Relaxed point defects in Bi2SO6 (C2/c)

Each is one defect in a periodic cell, named by the atoms that it adds and removes. Nearby atoms may have rearranged, and its site needn't be the most stable one. Unless it was free, the lattice is the bulk crystal's, which may come from another functional.

Pb in place of one Bi atom (Bi19O60PbS10, charge -1), loosely relaxed in r2SCAN:
90
Lattice="-7.1134 6.3441 -0.0116 -4.7527 -6.3441 -7.8548 -2.3607 -8.4588 7.8432" pbc="T T T"
O -5.182 -5.297 -7.083
O -8.586 -2.13 -6.903
O -6.531 -3.603 -6.103
S -5.344 -4.446 -5.889
O -11.279 -1.549 -5.582
O -9.178 -4.126 -4.89
O -5.651 -9.561 -4.715
O -5.555 -5.315 -4.713
O -9.119 0.069 -4.747
Bi -8.113 -6.356 -4.595
Bi -8.111 -2.133 -4.625
Bi -10.849 -4.196 -3.275
Bi -3.728 -2.09 -3.274
Bi -10.836 0.021 -3.285
O -6.288 -7.38 -3.162
O -6.236 -3.155 -3.128
O -6.272 1.055 -3.141
O -9.806 -6.426 -3.003
O -2.736 -4.308 -2.958
O -9.793 -2.227 -2.972
O -7.679 -9.105 -2.262
O -7.743 3.558 -2.29
O -7.706 -4.821 -2.232
O -7.695 -0.636 -2.213
S -6.515 -12.477 -1.991
S -6.509 -8.254 -1.993
S -6.503 -4.015 -1.959
S -6.517 0.209 -1.953
O -12.421 -6.952 -1.79
O -5.291 -9.043 -1.731
O -5.319 -4.846 -1.675
O -5.307 -0.589 -1.674
O -10.228 -8.546 -1.079
O -10.339 -4.321 -1
O -3.245 -2.209 -0.961
O -10.315 -0.096 -0.966
O -6.721 -11.631 -0.801
O -6.768 -7.404 -0.811
O -6.751 -3.15 -0.783
O -6.786 1.084 -0.797
Bi -9.31 -10.527 -0.669
Bi -9.299 -6.319 -0.66
Bi -2.19 -4.189 -0.668
Bi -9.278 -2.087 -0.684
Bi -2.204 0.039 -0.659
Pb -12.135 -8.473 0.61
Bi -4.91 -6.382 0.629
Bi -12.007 -4.253 0.631
Bi -4.919 -2.141 0.656
Bi -4.911 2.138 0.657
O -7.486 -9.533 0.765
O -7.451 -5.309 0.768
O -7.459 -1.067 0.776
O -7.475 3.156 0.786
O -3.857 -8.357 0.944
O -3.881 -4.128 0.945
O -10.881 -6.121 0.988
O -3.874 0.12 0.975
O -8.907 -7.847 1.694
O -8.885 -3.614 1.675
O -1.796 -1.503 1.702
O -8.914 0.614 1.671
S -7.708 -8.674 1.944
S -7.694 -4.441 1.941
S -7.72 -0.209 1.953
S -7.728 4.003 1.972
O -6.479 -12.113 2.178
O -6.505 -7.859 2.192
O -6.491 -3.632 2.204
O -6.525 0.604 2.232
O -4.426 -6.249 2.942
O -4.424 -10.453 2.958
O -4.399 -2.003 2.966
O -7.941 -9.534 3.121
O -7.944 -5.304 3.115
O -7.986 -1.075 3.117
Bi -3.37 -8.483 3.27
Bi -10.473 -6.404 3.268
Bi -3.374 -4.261 3.264
Bi -6.107 -6.312 4.573
Bi -6.089 -2.074 4.597
O -1.556 -5.261 4.688
O -8.695 -3.173 4.67
O -5.055 -8.551 4.867
O -5.063 -4.35 4.858
O -2.969 -6.948 5.62
S -8.947 -4.03 5.847
O -7.724 -4.802 6.142
O -5.626 -6.451 6.858
O -9.271 -3.174 6.998

Pb in place of one Bi atom (Bi19O60PbS10, charge +1), loosely relaxed in r2SCAN:
90
Lattice="-7.1134 6.3441 -0.0116 -4.7527 -6.3441 -7.8548 -2.3607 -8.4588 7.8432" pbc="T T T"
O -4.6 -5.386 -7.006
O -8.64 -2.029 -6.909
O -6.385 -3.898 -6.372
S -5.131 -4.507 -5.914
O -11.218 -1.549 -5.606
O -9.243 0.128 -4.998
O -9.163 -4.15 -4.922
O -5.424 -5.342 -4.73
O -12.712 -3.199 -4.725
Bi -8.104 -6.385 -4.624
Bi -8.177 -2.164 -4.554
Bi -10.874 -4.222 -3.295
Bi -3.769 -2.064 -3.282
Bi -3.775 -6.289 -3.219
O -6.36 -3.204 -3.22
O -6.367 1.1 -3.175
O -6.247 -7.388 -3.132
O -9.79 -6.44 -2.996
O -9.806 -2.262 -2.976
O -9.78 2.022 -2.98
O -7.784 -0.607 -2.27
O -7.757 -9.024 -2.235
O -7.733 -4.897 -2.235
O -7.703 3.833 -2.074
S -6.533 -12.471 -1.983
S -6.536 -8.241 -1.957
S -6.557 -4.034 -2.01
S -6.588 0.222 -2.005
O -5.323 -4.812 -1.756
O -5.383 -0.587 -1.753
O -5.362 -9.095 -1.674
O -12.419 -6.898 -1.743
O -10.438 -8.571 -0.954
O -10.374 -4.347 -0.958
O -6.8 -3.154 -0.853
O -3.231 -2.157 -0.948
O -10.373 -0.095 -0.932
O -6.806 -11.612 -0.804
O -6.774 -7.371 -0.786
O -6.833 1.074 -0.819
Bi -9.321 -10.574 -0.695
Bi -9.309 -6.306 -0.712
Bi -2.203 0.018 -0.686
Bi -2.174 -4.163 -0.626
Bi -9.318 -2.072 -0.646
Bi -4.992 -10.582 0.614
Bi -4.948 -2.133 0.643
Bi -4.964 2.046 0.623
Pb -11.951 -8.477 0.664
Bi -4.941 -6.377 0.67
O -7.46 -9.54 0.776
O -7.503 -5.283 0.775
O -7.49 -1.071 0.766
O -7.462 3.171 0.777
O -11.117 -6.36 0.885
O -3.879 -4.112 0.949
O -3.894 0.069 0.909
O -3.912 -8.366 0.983
O -8.926 -7.866 1.669
O -8.932 -3.598 1.697
O -1.748 -1.47 1.718
O -8.907 0.623 1.697
S -7.71 -0.202 1.941
S -7.726 -8.676 1.952
S -7.736 -4.429 1.957
S -7.685 4.022 1.97
O -6.535 -7.85 2.229
O -6.53 -3.618 2.223
O -6.501 0.609 2.187
O -6.459 -11.979 2.28
O -4.427 -1.981 2.919
O -4.429 -10.457 2.968
O -4.409 -6.26 2.968
O -7.979 -9.541 3.124
O -7.991 -5.287 3.132
O -7.936 -1.059 3.126
Bi -10.522 -6.372 3.209
Bi -3.365 -4.272 3.268
Bi -10.482 -2.147 3.251
Bi -6.127 -2.059 4.523
Bi -6.132 -6.321 4.57
O -1.57 -5.254 4.695
O -8.518 -3.103 4.78
O -5.069 -8.568 4.914
O -5.073 -4.342 4.874
O -2.955 -6.979 5.618
S -8.769 -3.961 5.952
O -7.659 -4.904 6.146
O -5.606 -6.468 6.855
O -8.855 -3.095 7.169

Pb in place of one Bi atom (Bi19O60PbS10, atomic moments summing to 0.9 μB), loosely relaxed in r2SCAN:
90
Lattice="-7.1134 6.3441 -0.0116 -4.7527 -6.3441 -7.8548 -2.3607 -8.4588 7.8432" pbc="T T T"
O -4.994 -5.331 -7.059
O -8.602 -2.09 -6.907
O -6.5 -3.684 -6.185
S -5.285 -4.459 -5.893
O -11.253 -1.539 -5.603
O -9.173 -4.137 -4.904
O -9.175 0.092 -4.864
O -5.614 -9.554 -4.718
O -5.521 -5.318 -4.714
Bi -8.101 -6.373 -4.602
Bi -8.121 -2.168 -4.591
Bi -3.755 -6.313 -3.258
Bi -10.854 -4.2 -3.286
Bi -3.738 -2.082 -3.271
O -6.279 -7.389 -3.155
O -6.279 -3.169 -3.157
O -6.3 1.074 -3.157
O -9.804 -6.442 -2.991
O -9.796 -2.232 -2.982
O -9.809 2.013 -2.975
O -7.716 -9.077 -2.246
O -7.722 -4.845 -2.232
O -7.725 -0.625 -2.247
O -7.716 3.64 -2.226
S -6.519 -12.479 -1.983
S -6.522 -8.252 -1.98
S -6.523 -4.025 -1.977
S -6.54 0.212 -1.979
O -12.431 -6.954 -1.75
O -5.319 -9.065 -1.711
O -5.323 -4.841 -1.707
O -5.33 -0.587 -1.706
O -10.32 -8.562 -1.023
O -10.359 -4.335 -0.983
O -3.23 -2.192 -0.96
O -10.332 -0.096 -0.957
O -6.752 -11.623 -0.8
O -6.771 -7.392 -0.804
O -6.76 -3.157 -0.804
O -6.803 1.077 -0.81
Bi -9.305 -10.551 -0.683
Bi -9.298 -6.307 -0.678
Bi -2.183 -4.182 -0.652
Bi -9.288 -2.086 -0.673
Bi -2.182 0.026 -0.657
Pb -12.047 -8.5 0.623
Bi -4.923 -6.384 0.649
Bi -12.047 -4.256 0.63
Bi -4.918 -2.152 0.643
Bi -4.923 2.085 0.643
O -7.475 -9.538 0.769
O -7.461 -5.303 0.771
O -7.461 -1.072 0.769
O -7.46 3.159 0.778
O -10.995 -6.231 0.94
O -3.869 -8.361 0.954
O -3.875 -4.133 0.951
O -3.874 0.094 0.95
O -8.911 -7.857 1.689
O -8.902 -3.622 1.683
O -1.777 -1.499 1.705
O -8.902 0.613 1.678
S -7.712 -8.678 1.948
S -7.703 -4.442 1.948
S -7.709 -0.212 1.946
S -7.705 4.009 1.965
O -6.473 -12.068 2.222
O -6.51 -7.862 2.206
O -6.504 -3.624 2.211
O -6.507 0.598 2.215
O -4.408 -2.001 2.947
O -4.422 -10.462 2.96
O -4.414 -6.255 2.955
O -7.949 -9.541 3.124
O -7.95 -5.304 3.122
O -7.962 -1.076 3.118
Bi -10.486 -6.374 3.246
Bi -10.474 -2.155 3.243
Bi -3.37 -4.266 3.26
Bi -6.109 -6.314 4.562
Bi -6.108 -2.083 4.557
O -1.539 -5.269 4.697
O -8.624 -3.152 4.703
O -5.048 -8.561 4.888
O -5.058 -4.346 4.868
O -2.969 -6.951 5.619
S -8.873 -4.012 5.879
O -7.68 -4.835 6.148
O -5.6 -6.457 6.863
O -9.126 -3.143 7.054

Sn in place of one Bi atom (Bi19O60S10Sn, charge -1), relaxed in r2SCAN:
90
Lattice="-7.1134 6.3441 -0.0116 -4.7527 -6.3441 -7.8548 -2.3607 -8.4588 7.8432" pbc="T T T"
O -5.224 -5.273 -7.097
O -8.61 -2.059 -6.896
O -6.553 -3.58 -6.093
S -5.364 -4.432 -5.899
O -11.276 -1.558 -5.587
O -9.175 -4.123 -4.89
O -9.119 0.059 -4.792
O -5.658 -9.559 -4.721
O -5.566 -5.304 -4.723
Bi -8.125 -6.367 -4.594
Bi -8.102 -2.142 -4.593
Bi -10.857 -4.201 -3.278
Bi -3.732 -2.085 -3.276
Bi -10.84 0.016 -3.304
O -6.288 -7.381 -3.162
O -6.236 -3.153 -3.126
O -6.26 1.057 -3.139
O -9.811 -6.426 -2.998
O -2.734 -4.318 -2.974
O -9.796 -2.231 -2.968
O -7.692 -9.091 -2.253
O -7.741 3.553 -2.293
O -7.707 -4.819 -2.234
O -7.693 -0.625 -2.216
S -6.513 -12.476 -2.003
S -6.51 -8.252 -1.991
S -6.503 -4.017 -1.959
S -6.506 0.208 -1.954
O -12.41 -6.931 -1.816
O -5.299 -9.052 -1.734
O -5.319 -4.85 -1.682
O -5.302 -0.6 -1.68
O -10.268 -8.557 -1.037
O -10.342 -4.324 -1.004
O -3.236 -2.223 -0.966
O -10.329 -0.103 -0.978
O -6.719 -11.628 -0.813
O -6.76 -7.4 -0.809
O -6.75 -3.154 -0.781
O -6.765 1.08 -0.792
Bi -9.292 -10.525 -0.673
Bi -2.19 -4.2 -0.675
Bi -9.286 -2.085 -0.68
Bi -9.3 -6.322 -0.647
Bi -2.193 0.049 -0.647
Bi -4.911 -6.384 0.632
Bi -12.012 -4.264 0.647
Sn -12.048 -8.577 0.667
Bi -4.923 -2.142 0.653
Bi -4.916 2.117 0.655
O -7.478 -9.53 0.765
O -7.453 -5.308 0.769
O -7.455 -1.069 0.774
O -7.475 3.148 0.782
O -3.861 -8.36 0.94
O -3.878 -4.13 0.937
O -10.856 -6.105 0.996
O -3.877 0.121 0.975
O -8.901 -7.844 1.693
O -8.88 -3.61 1.678
O -1.794 -1.5 1.692
O -8.914 0.607 1.67
S -7.704 -8.672 1.944
S -7.693 -4.441 1.943
S -7.715 -0.209 1.949
S -7.73 4 1.964
O -6.5 -12.098 2.166
O -6.501 -7.859 2.197
O -6.487 -3.634 2.206
O -6.523 0.613 2.223
O -4.426 -6.246 2.948
O -4.418 -10.457 2.968
O -4.409 -2.005 2.961
O -7.941 -9.532 3.121
O -7.944 -5.304 3.117
O -7.973 -1.072 3.118
Bi -3.369 -8.482 3.268
Bi -10.465 -6.399 3.253
Bi -3.375 -4.26 3.265
Bi -6.104 -6.313 4.574
Bi -6.102 -2.062 4.606
O -1.574 -5.252 4.676
O -8.694 -3.172 4.674
O -5.051 -8.549 4.864
O -5.056 -4.346 4.877
O -2.964 -6.955 5.619
S -8.947 -4.03 5.853
O -7.724 -4.805 6.147
O -5.617 -6.432 6.87
O -9.272 -3.182 7.006

Sn in place of one Bi atom (Bi19O60S10Sn, charge +1), loosely relaxed in r2SCAN:
90
Lattice="-7.1134 6.3441 -0.0116 -4.7527 -6.3441 -7.8548 -2.3607 -8.4588 7.8432" pbc="T T T"
O -8.675 -1.94 -6.914
O -6.298 -4.114 -6.542
S -5.039 -4.565 -5.946
O -11.239 -1.632 -5.518
O -9.236 0.113 -5.076
O -9.167 -4.145 -4.942
O -5.743 -9.561 -4.736
Bi -8.107 -6.355 -4.652
O -5.352 -5.356 -4.739
Bi -8.212 -2.139 -4.566
Bi -10.883 -4.227 -3.286
O -6.367 -3.204 -3.253
Bi -3.785 -2.067 -3.3
Bi -3.784 -6.281 -3.207
O -6.424 1.11 -3.193
O -6.202 -7.381 -3.114
O -9.803 -6.397 -3.017
O -9.811 -2.279 -2.968
O -9.765 2.027 -3.001
O -7.717 -4.91 -2.257
O -7.825 -0.6 -2.27
O -7.767 -8.98 -2.239
S -6.542 -12.469 -1.994
S -6.555 -4.031 -2.038
S -6.629 0.235 -2.017
S -6.527 -8.23 -1.946
O -7.724 4.057 -1.92
O -12.394 -6.847 -1.801
O -5.309 -4.795 -1.78
O -5.422 -0.567 -1.772
O -5.379 -9.119 -1.659
O -10.386 -4.36 -0.98
O -3.263 -2.136 -0.952
O -10.466 -8.545 -0.917
O -6.804 -3.154 -0.88
O -10.383 -0.103 -0.919
O -6.806 -11.629 -0.8
O -6.755 -7.361 -0.772
O -6.87 1.088 -0.829
Bi -9.358 -10.555 -0.696
Bi -9.319 -6.314 -0.723
Bi -2.226 0.023 -0.693
Bi -2.204 -4.121 -0.609
Bi -9.326 -2.082 -0.644
Bi -5.017 -10.586 0.598
Bi -4.968 -2.125 0.638
Bi -5.003 2.072 0.612
Sn -11.858 -8.459 0.665
Bi -4.953 -6.363 0.677
O -7.431 -9.541 0.777
O -11.127 -6.421 0.842
O -7.519 -5.27 0.778
O -7.504 -1.059 0.761
O -7.498 3.188 0.778
O -6.714 -13.901 0.9
O -3.935 0.086 0.89
O -3.934 -8.349 0.99
O -3.878 -4.089 0.951
O -8.919 -7.87 1.641
O -8.941 -3.569 1.687
O -1.734 -1.401 1.704
O -8.937 0.616 1.696
S -7.72 -8.673 1.946
S -7.728 -0.19 1.935
S -7.757 -4.414 1.957
S -7.729 4.021 1.987
O -6.481 -11.929 2.247
O -6.54 -7.836 2.236
O -6.546 -3.612 2.236
O -6.53 0.641 2.167
O -4.434 -1.942 2.9
O -4.452 -10.445 2.966
O -4.414 -6.272 2.989
O -7.989 -9.533 3.118
O -8.038 -5.264 3.133
O -7.932 -1.042 3.129
Bi -10.545 -6.385 3.169
Bi -3.401 -8.488 3.264
Bi -3.389 -4.255 3.272
Bi -6.148 -2.037 4.519
Bi -6.166 -6.3 4.568
O -1.647 -5.238 4.684
O -8.439 -3.079 4.841
O -5.116 -8.545 4.908
O -5.111 -4.326 4.905
O -2.942 -7.015 5.644
S -8.712 -3.9 6.032
O -7.716 -4.976 6.151
O -5.641 -6.465 6.845
O -8.609 -3.046 7.254

Sn in place of one Bi atom (Bi19O60S10Sn, atomic moments summing to 0.9 μB), loosely relaxed in r2SCAN:
90
Lattice="-7.1134 6.3441 -0.0116 -4.7527 -6.3441 -7.8548 -2.3607 -8.4588 7.8432" pbc="T T T"
O -5.097 -5.292 -7.077
O -8.621 -1.99 -6.887
O -6.553 -3.629 -6.15
S -5.34 -4.438 -5.901
O -11.261 -1.528 -5.611
O -9.172 0.105 -4.964
O -9.183 -4.129 -4.901
O -5.615 -9.545 -4.717
O -5.565 -5.301 -4.72
Bi -8.121 -6.384 -4.607
Bi -8.117 -2.173 -4.585
Bi -3.761 -6.307 -3.294
Bi -10.872 -4.192 -3.286
Bi -3.741 -2.076 -3.274
O -6.286 -3.158 -3.153
O -6.29 1.08 -3.152
O -6.275 -7.385 -3.149
O -9.81 -6.447 -2.981
O -9.818 -2.226 -2.981
O -9.794 1.996 -2.996
O -7.742 -9.044 -2.234
O -7.725 -4.839 -2.236
O -7.728 -0.603 -2.238
O -7.706 3.658 -2.199
S -6.533 -12.473 -1.998
S -6.528 -8.245 -1.973
S -6.523 -4.024 -1.978
S -6.526 0.212 -1.98
O -12.424 -6.911 -1.782
O -5.341 -9.081 -1.71
O -5.321 -4.845 -1.729
O -5.326 -0.608 -1.726
O -10.368 -4.342 -0.974
O -3.235 -2.217 -0.973
O -10.364 -0.115 -0.979
O -10.383 -8.547 -0.933
O -6.774 -11.614 -0.816
O -6.758 -7.382 -0.796
O -6.754 -3.167 -0.798
O -6.759 1.068 -0.796
Bi -9.302 -10.536 -0.676
Bi -9.308 -6.304 -0.684
Bi -2.18 -4.185 -0.661
Bi -9.314 -2.089 -0.673
Bi -2.152 0.044 -0.648
Bi -4.931 -6.379 0.645
Bi -12.065 -4.305 0.626
Bi -4.925 -2.154 0.639
Bi -4.932 2.066 0.638
Sn -11.86 -8.523 0.686
O -7.445 -9.535 0.775
O -7.464 -5.302 0.778
O -7.46 -1.077 0.772
O -7.466 3.158 0.778
O -11.02 -6.313 0.923
O -3.871 -4.128 0.94
O -3.869 0.101 0.942
O -3.888 -8.363 0.954
O -8.894 -7.855 1.682
O -8.903 -3.622 1.694
O -1.788 -1.499 1.7
O -8.906 0.598 1.687
S -7.7 -0.21 1.944
S -7.697 -8.673 1.95
S -7.702 -4.441 1.955
S -7.707 4.016 1.96
O -6.515 -12.058 2.206
O -6.501 -7.853 2.216
O -6.503 -3.622 2.216
O -6.504 0.615 2.2
O -4.417 -10.482 2.946
O -4.44 -1.993 2.946
O -4.416 -6.247 2.962
O -7.944 -9.534 3.126
O -7.942 -5.302 3.132
O -7.928 -1.068 3.128
Bi -10.487 -6.369 3.245
Bi -3.374 -4.264 3.263
Bi -10.477 -2.168 3.254
Bi -6.103 -6.307 4.572
Bi -6.136 -2.066 4.573
O -1.582 -5.255 4.678
O -8.609 -3.144 4.718
O -5.052 -8.567 4.872
O -5.059 -4.333 4.885
O -2.969 -6.968 5.615
S -8.853 -3.999 5.904
O -7.666 -4.846 6.147
O -5.58 -6.435 6.883
O -9.062 -3.136 7.084

P in place of one S atom (Bi20O60PS9, charge -1), loosely relaxed in r2SCAN:
90
Lattice="-7.1134 6.3441 -0.0116 -4.7527 -6.3441 -7.8548 -2.3607 -8.4588 7.8432" pbc="T T T"
O -5.163 -5.302 -7.135
O -8.682 -2 -6.908
O -6.622 -3.546 -6.134
P -5.357 -4.392 -5.903
O -11.267 -1.511 -5.635
O -9.157 -4.154 -4.893
O -9.232 0.149 -4.937
O -5.548 -5.302 -4.672
O -12.702 -3.195 -4.727
Bi -8.077 -2.214 -4.655
Bi -8.061 -6.376 -4.587
Bi -3.823 -6.262 -3.366
Bi -3.731 -2.071 -3.284
O -6.278 -7.401 -3.152
Bi -10.842 -4.196 -3.244
O -6.283 -3.131 -3.144
O -6.285 1.073 -3.143
O -9.777 -6.46 -2.969
O -9.797 -2.268 -2.966
O -9.835 2.021 -3.001
O -7.715 3.601 -2.26
O -7.726 -9.067 -2.226
O -7.709 -4.832 -2.244
O -7.724 -0.598 -2.216
S -6.542 -12.469 -1.971
S -6.521 -8.261 -1.971
S -6.517 -4.006 -1.976
S -6.52 0.21 -1.966
O -5.328 -9.083 -1.713
O -12.455 -6.935 -1.712
O -5.315 -4.824 -1.723
O -5.318 -0.608 -1.71
O -10.375 -8.548 -0.972
O -10.357 -4.351 -0.983
O -3.261 -2.273 -0.979
O -10.37 -0.089 -0.951
O -6.798 -11.597 -0.807
O -6.751 -7.387 -0.802
O -6.755 -3.157 -0.793
O -6.744 1.073 -0.786
Bi -9.313 -6.304 -0.673
Bi -2.205 -4.225 -0.682
Bi -9.34 -2.071 -0.696
Bi -9.34 -10.542 -0.604
Bi -2.1 0.089 -0.606
Bi -12.108 -8.474 0.632
Bi -4.922 -6.385 0.64
Bi -4.893 -2.142 0.64
Bi -5.009 -10.685 0.723
Bi -4.924 2.056 0.655
O -7.481 -9.506 0.777
O -7.468 -5.297 0.769
O -7.459 -1.081 0.772
O -7.457 3.146 0.778
O -10.999 -6.259 0.935
O -3.892 -8.346 0.971
O -3.864 -4.129 0.955
O -3.835 0.108 0.967
O -8.922 -7.84 1.705
O -8.894 -3.618 1.698
O -1.793 -1.523 1.694
O -8.887 0.603 1.701
S -7.683 -0.215 1.945
S -7.72 -8.655 1.962
S -7.697 -4.44 1.951
S -7.706 4.004 1.951
O -6.447 -12.014 2.166
O -6.523 -7.835 2.217
O -6.492 -3.627 2.206
O -6.481 0.609 2.186
O -4.391 -10.467 2.957
O -4.416 -6.233 2.961
O -4.387 -2.018 2.965
O -7.951 -9.519 3.134
O -7.931 -5.308 3.124
O -7.903 -1.065 3.134
Bi -10.495 -6.393 3.248
Bi -10.472 -2.143 3.24
Bi -3.372 -4.252 3.274
Bi -6.089 -6.326 4.566
Bi -6.066 -2.084 4.569
O -1.555 -5.275 4.702
O -8.629 -3.165 4.692
O -5.043 -8.546 4.828
O -5.05 -4.336 4.884
O -2.983 -6.955 5.624
S -8.882 -4.038 5.856
O -7.683 -4.851 6.129
O -5.568 -6.428 6.89
O -9.139 -3.182 7.035

P in place of one S atom (Bi20O60PS9, charge +1), loosely relaxed in r2SCAN:
90
Lattice="-7.1134 6.3441 -0.0116 -4.7527 -6.3441 -7.8548 -2.3607 -8.4588 7.8432" pbc="T T T"
O -5.087 -5.332 -7.113
O -8.685 -1.997 -6.892
O -6.607 -3.585 -6.168
P -5.339 -4.408 -5.892
O -11.266 -1.491 -5.619
O -9.153 -4.159 -4.886
O -9.256 0.141 -4.945
O -5.574 -5.321 -4.664
O -12.693 -3.192 -4.719
Bi -8.05 -6.372 -4.572
Bi -8.09 -2.216 -4.642
Bi -3.82 -6.252 -3.335
Bi -3.729 -2.07 -3.279
Bi -10.85 -4.193 -3.248
O -6.289 -3.135 -3.153
O -6.263 -7.387 -3.144
O -6.306 1.084 -3.142
O -9.759 -6.461 -2.954
O -9.8 -2.243 -2.969
O -9.826 2.021 -2.987
O -7.711 -4.841 -2.251
O -7.717 3.621 -2.257
O -7.738 -9.038 -2.222
O -7.727 -0.61 -2.226
S -6.546 -12.467 -1.965
S -6.528 -8.244 -1.957
S -6.526 -4.006 -1.979
S -6.532 0.214 -1.965
O -5.339 -9.068 -1.687
O -12.457 -6.932 -1.703
O -5.314 -4.811 -1.718
O -5.321 -0.591 -1.706
O -10.397 -8.538 -0.952
O -10.355 -4.336 -0.976
O -10.385 -0.095 -0.982
O -3.214 -2.2 -0.944
O -6.811 -11.601 -0.794
O -6.766 -7.359 -0.794
O -6.777 -3.153 -0.8
O -6.775 1.074 -0.784
Bi -9.315 -6.297 -0.661
Bi -2.193 -4.196 -0.657
Bi -9.323 -2.072 -0.689
Bi -9.331 -10.543 -0.603
Bi -2.117 0.083 -0.63
Bi -12.107 -8.47 0.629
Bi -4.9 -2.146 0.644
Bi -5.002 -10.669 0.715
Bi -4.94 -6.377 0.652
Bi -4.935 2.048 0.662
O -7.465 -9.511 0.789
O -7.449 -5.287 0.789
O -7.452 -1.098 0.781
O -7.444 3.166 0.783
O -11.035 -6.288 0.919
O -3.876 -8.336 0.977
O -3.869 -4.127 0.958
O -3.817 0.094 0.968
O -8.919 -7.847 1.712
O -8.902 -3.625 1.715
O -1.793 -1.515 1.708
O -8.886 0.599 1.684
S -7.686 -0.22 1.947
S -7.712 -8.655 1.973
S -7.692 -4.432 1.972
S -7.701 4.017 1.963
O -6.443 -12.026 2.209
O -6.516 -7.833 2.234
O -6.5 -3.603 2.235
O -6.479 0.594 2.195
O -4.411 -10.444 2.963
O -4.426 -6.233 2.963
O -4.405 -2 2.961
O -7.946 -9.523 3.148
O -7.922 -5.302 3.147
O -7.923 -1.064 3.142
Bi -10.459 -2.148 3.236
Bi -10.494 -6.392 3.252
Bi -3.37 -4.258 3.274
Bi -6.092 -6.301 4.574
Bi -6.077 -2.08 4.572
O -1.555 -5.266 4.711
O -8.627 -3.145 4.695
O -5.005 -8.554 4.899
O -5.054 -4.323 4.884
O -2.982 -6.957 5.621
S -8.889 -4.017 5.86
O -7.689 -4.817 6.155
O -5.568 -6.426 6.891
O -9.169 -3.145 7.035

P in place of one S atom (Bi20O60PS9, atomic moments summing to 0.9 μB), loosely relaxed in r2SCAN:
90
Lattice="-7.1134 6.3441 -0.0116 -4.7527 -6.3441 -7.8548 -2.3607 -8.4588 7.8432" pbc="T T T"
O -5.14 -5.322 -7.127
O -8.682 -1.999 -6.9
O -6.619 -3.57 -6.138
P -5.35 -4.404 -5.898
O -11.269 -1.506 -5.627
O -9.157 -4.159 -4.886
O -9.245 0.139 -4.944
O -5.56 -5.316 -4.668
O -12.705 -3.194 -4.725
Bi -8.063 -6.376 -4.58
Bi -8.079 -2.22 -4.649
Bi -3.813 -6.257 -3.35
Bi -3.735 -2.078 -3.279
Bi -10.853 -4.202 -3.245
O -6.268 -7.393 -3.146
O -6.289 -3.139 -3.149
O -6.288 1.074 -3.142
O -9.77 -6.464 -2.968
O -9.805 -2.257 -2.965
O -9.833 2.02 -2.992
O -7.716 3.61 -2.259
O -7.733 -9.052 -2.228
O -7.712 -4.842 -2.244
O -7.727 -0.601 -2.217
S -6.545 -12.473 -1.971
S -6.523 -8.255 -1.965
S -6.522 -4.012 -1.977
S -6.521 0.208 -1.966
O -5.334 -9.082 -1.706
O -12.454 -6.934 -1.713
O -5.315 -4.824 -1.722
O -5.319 -0.612 -1.711
O -10.39 -8.55 -0.961
O -10.357 -4.347 -0.978
O -3.235 -2.241 -0.967
O -10.382 -0.099 -0.968
O -6.805 -11.605 -0.802
O -6.755 -7.38 -0.796
O -6.765 -3.162 -0.795
O -6.747 1.071 -0.784
Bi -9.316 -6.305 -0.667
Bi -2.201 -4.215 -0.67
Bi -9.328 -2.078 -0.691
Bi -9.335 -10.54 -0.618
Bi -2.116 0.089 -0.618
Bi -12.103 -8.476 0.631
Bi -4.936 -6.388 0.649
Bi -4.9 -2.15 0.636
Bi -5.003 -10.675 0.712
Bi -4.933 2.045 0.655
O -7.477 -9.513 0.781
O -7.465 -5.298 0.779
O -7.455 -1.089 0.775
O -7.453 3.153 0.78
O -11.014 -6.271 0.932
O -3.887 -8.346 0.969
O -3.867 -4.131 0.954
O -3.827 0.098 0.968
O -8.923 -7.848 1.707
O -8.896 -3.62 1.705
O -1.795 -1.518 1.696
O -8.892 0.594 1.693
S -7.686 -0.219 1.945
S -7.719 -8.661 1.966
S -7.696 -4.439 1.96
S -7.708 4.008 1.955
O -6.444 -12.03 2.181
O -6.522 -7.842 2.227
O -6.493 -3.623 2.217
O -6.484 0.604 2.19
O -4.398 -10.461 2.959
O -4.423 -6.238 2.964
O -4.402 -2.01 2.962
O -7.955 -9.529 3.138
O -7.931 -5.306 3.135
O -7.909 -1.069 3.136
Bi -10.463 -2.145 3.234
Bi -10.499 -6.398 3.252
Bi -3.366 -4.264 3.273
Bi -6.095 -6.317 4.573
Bi -6.079 -2.082 4.574
O -1.564 -5.276 4.703
O -8.629 -3.155 4.695
O -5.023 -8.558 4.864
O -5.053 -4.334 4.881
O -2.982 -6.966 5.624
S -8.886 -4.029 5.859
O -7.687 -4.836 6.144
O -5.572 -6.431 6.89
O -9.156 -3.166 7.037
